Relaxed structures: In0.5625Ga0.4375As/In0.0625Al0.625Ga0.3125As0.6875Sb0.3125 on In0.375Al0.625As(001)

Each layer is strained to the substrate's lattice, and an alloy is one quasirandom cell.

Bulk In0.0625Al0.625Ga0.3125As0.6875Sb0.3125, strained in its (001) plane (10 Al, 11 As, 5 Ga, 1 In and 5 Sb atoms), relaxed in r2SCAN+rVV10:
32
Lattice="8.235 0 0 0 8.235 0 0 0 11.6969" pbc="T T T"
Al 0.012 8.078 0.628
Al 4.101 0.115 0.665
Ga 4.109 4.075 0.835
Al 0.002 4.236 0.816
As 6.192 4.143 2.237
As 2.037 4.154 2.238
Sb 6.194 8.228 2.229
Sb 2.041 8.206 2.253
Al 1.939 2.17 3.684
Ga 6.289 2.158 3.692
Al 2.067 6.072 3.769
Ga 6.159 6.094 3.761
As 0.003 2.091 5.188
Sb 4.125 2.079 5.167
As 0.009 6.145 5.15
As 4.103 6.141 5.151
Al 0.017 8.223 6.538
Al 0.014 4.128 6.574
Ga 4.114 4.224 6.647
Al 4.111 8.1 6.624
As 6.2 4.217 7.932
As 6.202 8.116 7.933
As 2.045 4.129 8.004
As 2.046 8.218 8.013
Al 2.137 2.08 9.396
In 6.09 2.065 9.399
Ga 6.272 6.148 9.419
Al 1.964 6.153 9.408
As 0.007 6.109 10.894
Sb 4.126 6.158 10.919
Sb 0.077 2.087 11.001
As 4.016 2.125 10.988

A superlattice of the two layers (15 Al, 40 As, 19 Ga, 14 In and 8 Sb atoms), relaxed in r2SCAN:
96
Lattice="8.235 0 0 0 8.235 0 0 0 35.4475" pbc="T T T"
In 8.202 8.201 0.737
In 8.206 4.151 0.771
In 4.142 8.14 0.835
Ga 4.15 4.19 0.863
As 2.131 4.216 2.242
As 6.109 4.136 2.335
As 2.028 8.13 2.357
As 6.199 8.232 2.445
In 2.067 2.099 3.777
Ga 6.164 2.111 3.763
Ga 2.054 6.125 3.758
Ga 6.18 6.139 3.772
As 4.117 6.095 5.136
As 8.234 6.081 5.149
As 8.122 2.16 5.24
As 4.228 2.152 5.252
Ga 4.154 4.162 6.655
Ga 8.196 4.154 6.667
In 4.153 8.203 6.68
In 8.191 8.207 6.696
As 2.062 4.126 7.989
As 6.171 4.224 8.111
As 2.07 0.015 8.207
As 6.155 8.137 8.326
In 2.085 2.137 9.698
In 6.157 2.123 9.705
In 2.084 6.121 9.688
Ga 6.161 6.119 9.691
As 8.132 6.156 11.123
As 4.229 6.069 11.215
As 0.006 2.066 11.254
As 4.12 2.175 11.338
Ga 4.164 4.16 12.764
In 8.201 4.158 12.775
In 4.154 8.203 12.755
In 8.19 8.185 12.771
As 2.165 4.235 14.183
As 6.082 4.124 14.306
As 2.064 8.119 14.309
As 6.162 0.005 14.43
In 2.071 2.106 15.698
Ga 6.154 2.111 15.746
Ga 2.1 6.126 15.726
Ga 6.14 6.135 15.736
As 0.002 6.105 17.075
As 4.2 2.11 17.23
As 8.142 2.119 17.19
As 4.121 6.139 17.173
Al 8.217 8.194 18.382
Al 4.137 8.233 18.479
Al 8.216 4.153 18.607
Ga 4.14 4.135 18.666
As 2.031 4.138 20.014
Sb 2.026 8.229 20.002
As 6.207 4.159 20.069
Sb 6.212 8.206 20.052
Al 1.957 2.167 21.475
Ga 6.272 2.155 21.492
Al 2.045 6.08 21.526
Ga 6.191 6.094 21.593
As 4.09 6.144 22.926
As 0.008 2.089 22.968
Sb 4.122 2.075 22.978
As 0.032 6.146 22.968
Al 0.023 8.229 24.336
Al 0.021 4.12 24.37
Ga 4.108 4.231 24.441
Al 4.106 8.092 24.421
As 6.203 4.217 25.727
As 6.203 8.116 25.723
As 2.042 4.128 25.808
As 2.045 8.218 25.811
Al 2.133 2.075 27.192
In 6.098 2.061 27.199
Al 1.958 6.155 27.206
Ga 6.277 6.151 27.214
As 0.008 6.119 28.702
Sb 4.124 6.16 28.705
Sb 0.084 2.072 28.814
As 4.012 2.119 28.772
Al 4.089 0.114 30.148
Al 0.02 8.072 30.165
Ga 4.101 4.07 30.309
Al 0.008 4.236 30.307
As 6.182 4.13 31.697
As 2.042 4.16 31.732
Sb 6.164 8.224 31.726
Sb 2.067 8.191 31.785
Al 1.95 2.181 33.181
Ga 6.27 2.166 33.178
Ga 6.116 6.068 33.226
Al 2.101 6.049 33.31
As 8.23 2.09 34.629
As 8.201 6.144 34.555
Sb 4.121 2.162 34.685
As 4.142 6.042 34.718
